Relaxed structures: P21/m MoTe2(001) on P21/c ZrO2(11-1)

2 cells of MoTe2(001) on 1 of ZrO2(11-1), with [010] along [101]; the film is strained by +3.9% and −3.3% in the plane and +0.4% along its normal. The learned potential PET-MAD placed the film on the substrate, for up to three pairs of terminations. DFT then relaxed up to 6 Å on each side of the interface, with the rest of the substrate held and the rest of the film rigid, and the same atoms of each slab alone.

The interface (8 Mo, 48 O, 16 Te and 24 Zr atoms), relaxed in r2SCAN+rVV10:
96
Lattice="6.7735 0 0 3.2502 6.5664 0 0 0 44.8" pbc="T T F"
O 4.405 2.139 6.77
O 1.409 1.271 7.217
O 6.147 4.508 7.305
O 6.006 0.114 7.698
Zr 6.158 2.23 7.661
O 3.123 4.295 7.918
Zr 4.511 5.889 7.937
Zr 3.013 2.236 8.2
Zr 7.934 5.181 8.216
O 3.235 0.074 8.731
O 7.782 3.197 8.915
O 4.978 2.363 9.267
O 4.263 6.176 9.905
O 8.239 5.456 10.297
O 2.769 2.034 10.492
Zr 6.24 6.392 10.836
O 6.053 4.342 10.985
Zr 8.021 3.399 11.073
Zr 4.729 2.778 11.259
O 6.696 1.851 11.388
Zr 9.738 6.395 11.53
O 3.222 4.189 11.853
O 4.497 0.752 12.035
O 4.926 6.53 12.413
O 7.801 3.821 13.097
O 4.98 3.032 13.475
O 9.509 6.17 13.665
Zr 2.99 3.955 13.996
O 2.789 1.919 14.152
Zr 4.752 1.017 14.259
Zr 1.475 0.35 14.418
O 6.688 6.014 14.525
Zr 6.487 3.979 14.681
O 6.742 1.763 15.012
O 4.497 4.901 15.202
O 8.45 4.113 15.58
O 4.551 1.404 16.264
O 1.73 0.616 16.642
O 6.259 3.754 16.832
Zr 6.514 1.538 17.163
O 9.563 6.069 17.319
Zr 4.752 5.167 17.426
Zr 8.249 4.5 17.584
O 3.438 3.598 17.692
Zr 3.237 1.562 17.848
O 6.742 5.913 18.179
O 1.247 2.485 18.369
O 5.2 1.696 18.747
O 4.551 5.554 19.431
O 8.489 4.776 19.806
O 3.007 1.33 19.996
Zr 6.508 5.691 20.315
O 6.298 3.668 20.482
Zr 1.491 2.741 20.588
O 6.941 1.174 20.84
Zr 4.981 2.111 20.767
Zr 3.234 5.697 21.006
O 3.457 3.491 21.345
O 4.76 0.057 21.559
O 5.206 5.926 21.922
O 8.031 3.089 22.588
O 5.209 2.305 22.928
O 2.998 5.444 23.118
Zr 3.217 3.264 23.602
Zr 5.055 0.323 23.651
Zr 4.971 6.18 23.905
O 3.118 1.208 23.965
O 6.968 5.361 24.064
Zr 6.821 3.26 24.208
O 6.874 1.03 24.504
O 4.809 4.211 24.609
O 1.854 3.433 25.057
Te 5.004 6.432 27.138
Te 8.367 6.4 27.12
Te 3.373 3.158 27.669
Te 6.703 3.168 27.675
Mo 3.301 5.687 29.058
Mo 6.675 5.689 29.076
Mo 5.064 1.528 29.24
Mo 1.688 1.567 29.208
Te 5.005 4.055 30.616
Te 8.399 4.06 30.602
Te 3.363 0.835 31.189
Te 6.771 0.829 31.176
Te 3.319 4.745 34.213
Te 6.706 4.745 34.213
Te 1.704 1.444 34.821
Te 5.09 1.444 34.821
Mo 5.014 5.469 36.166
Mo 8.401 5.469 36.166
Mo 3.384 3.09 36.34
Mo 6.771 3.09 36.34
Te 3.449 0.548 37.726
Te 6.836 0.548 37.726
Te 5.079 3.818 38.294
Te 8.466 3.818 38.294

The strained slab of P21/m MoTe2(001) alone (8 Mo and 16 Te atoms), relaxed in r2SCAN+rVV10:
24
Lattice="6.7735 0 0 3.2502 6.5664 0 0 0 25.6" pbc="T T F"
Te 4.966 6.391 7.206
Te 8.353 6.385 7.213
Te 3.328 3.165 7.763
Te 6.712 3.165 7.764
Mo 3.278 5.684 9.169
Mo 6.652 5.683 9.169
Mo 1.66 1.525 9.314
Mo 5.042 1.524 9.315
Te 4.987 4.041 10.706
Te 8.375 4.043 10.701
Te 3.349 0.827 11.278
Te 6.736 0.829 11.275
Te 3.292 4.777 14.222
Te 6.678 4.777 14.222
Te 1.676 1.477 14.83
Te 5.063 1.477 14.83
Mo 4.987 5.501 16.175
Mo 8.374 5.501 16.175
Mo 3.357 3.123 16.349
Mo 6.744 3.123 16.349
Te 3.422 0.58 17.735
Te 6.809 0.58 17.735
Te 5.052 3.85 18.303
Te 8.439 3.85 18.303

The interface (8 Mo, 48 O, 16 Te and 24 Zr atoms), relaxed in r2SCAN+rVV10:
96
Lattice="6.7735 0 0 3.2502 6.5664 0 0 0 44.8" pbc="T T F"
O 4.405 2.139 6.764
O 1.409 1.271 7.212
O 6.147 4.508 7.3
O 6.006 0.114 7.692
Zr 6.158 2.23 7.655
O 3.123 4.295 7.913
Zr 4.511 5.889 7.931
Zr 3.013 2.236 8.195
Zr 7.934 5.181 8.21
O 3.235 0.074 8.726
O 7.782 3.197 8.909
O 4.978 2.363 9.261
O 4.263 6.176 9.9
O 8.239 5.456 10.292
O 2.769 2.034 10.486
Zr 6.24 6.392 10.831
O 6.053 4.342 10.979
Zr 8.021 3.399 11.067
Zr 4.729 2.778 11.254
O 6.696 1.851 11.383
Zr 9.738 6.395 11.525
O 3.222 4.189 11.847
O 4.497 0.752 12.03
O 4.926 6.53 12.407
O 7.801 3.821 13.092
O 4.98 3.032 13.469
O 9.509 6.17 13.659
Zr 2.99 3.955 13.991
O 2.789 1.919 14.146
Zr 4.752 1.017 14.254
Zr 1.475 0.35 14.412
O 6.688 6.014 14.52
Zr 6.487 3.979 14.675
O 6.742 1.763 15.006
O 4.497 4.901 15.197
O 8.45 4.113 15.574
O 4.551 1.404 16.259
O 1.73 0.616 16.636
O 6.259 3.754 16.826
Zr 6.514 1.538 17.157
O 9.563 6.069 17.313
Zr 4.752 5.167 17.421
Zr 8.249 4.5 17.579
O 3.438 3.598 17.687
Zr 3.237 1.562 17.842
O 6.742 5.913 18.173
O 1.247 2.485 18.363
O 5.2 1.696 18.741
O 4.551 5.554 19.425
O 8.488 4.775 19.801
O 3.007 1.329 19.991
Zr 6.508 5.69 20.309
O 6.298 3.667 20.476
Zr 1.49 2.74 20.583
O 6.942 1.173 20.836
Zr 4.981 2.111 20.762
Zr 3.234 5.695 21
O 3.456 3.489 21.339
O 4.76 0.056 21.553
O 5.207 5.923 21.917
O 8.03 3.09 22.583
O 5.209 2.304 22.923
O 2.998 5.443 23.112
Zr 5.055 0.321 23.645
Zr 3.216 3.263 23.598
Zr 4.971 6.179 23.9
O 3.117 1.206 23.956
O 6.968 5.36 24.063
Zr 6.821 3.258 24.204
O 6.874 1.027 24.498
O 4.808 4.21 24.604
O 1.853 3.432 25.052
Te 5.014 6.408 27.136
Te 8.379 6.375 27.118
Te 3.385 3.122 27.669
Te 6.714 3.135 27.679
Mo 3.311 5.661 29.054
Mo 6.685 5.662 29.072
Mo 1.704 1.535 29.216
Mo 5.079 1.495 29.248
Te 5.017 4.034 30.617
Te 8.412 4.038 30.602
Te 3.377 0.786 31.194
Te 6.785 0.778 31.18
Te 3.307 3.418 34.234
Te 6.694 3.418 34.234
Te 1.689 0.111 34.84
Te 5.075 0.111 34.84
Mo 5.002 4.135 36.189
Mo 8.388 4.135 36.189
Mo 3.361 1.757 36.363
Mo 6.748 1.757 36.363
Te 3.29 5.785 37.745
Te 6.677 5.785 37.745
Te 1.667 2.488 38.314
Te 5.054 2.488 38.314

The strained slab of P21/m MoTe2(001) alone (8 Mo and 16 Te atoms), relaxed in r2SCAN+rVV10:
24
Lattice="6.7735 0 0 3.2502 6.5664 0 0 0 25.6" pbc="T T F"
Te 4.975 6.321 7.08
Te 8.361 6.322 7.08
Te 3.337 3.084 7.639
Te 6.723 3.085 7.639
Mo 3.279 5.614 9.036
Mo 6.665 5.614 9.036
Mo 1.674 1.449 9.2
Mo 5.059 1.449 9.2
Te 4.999 3.982 10.578
Te 8.387 3.981 10.579
Te 3.364 0.731 11.157
Te 6.751 0.731 11.157
Te 3.287 3.336 14.225
Te 6.674 3.336 14.225
Te 1.668 0.029 14.831
Te 5.055 0.029 14.831
Mo 4.981 4.053 16.18
Mo 8.368 4.053 16.18
Mo 3.341 1.674 16.354
Mo 6.728 1.674 16.354
Te 3.27 5.703 17.736
Te 6.657 5.703 17.736
Te 1.647 2.406 18.305
Te 5.034 2.406 18.305
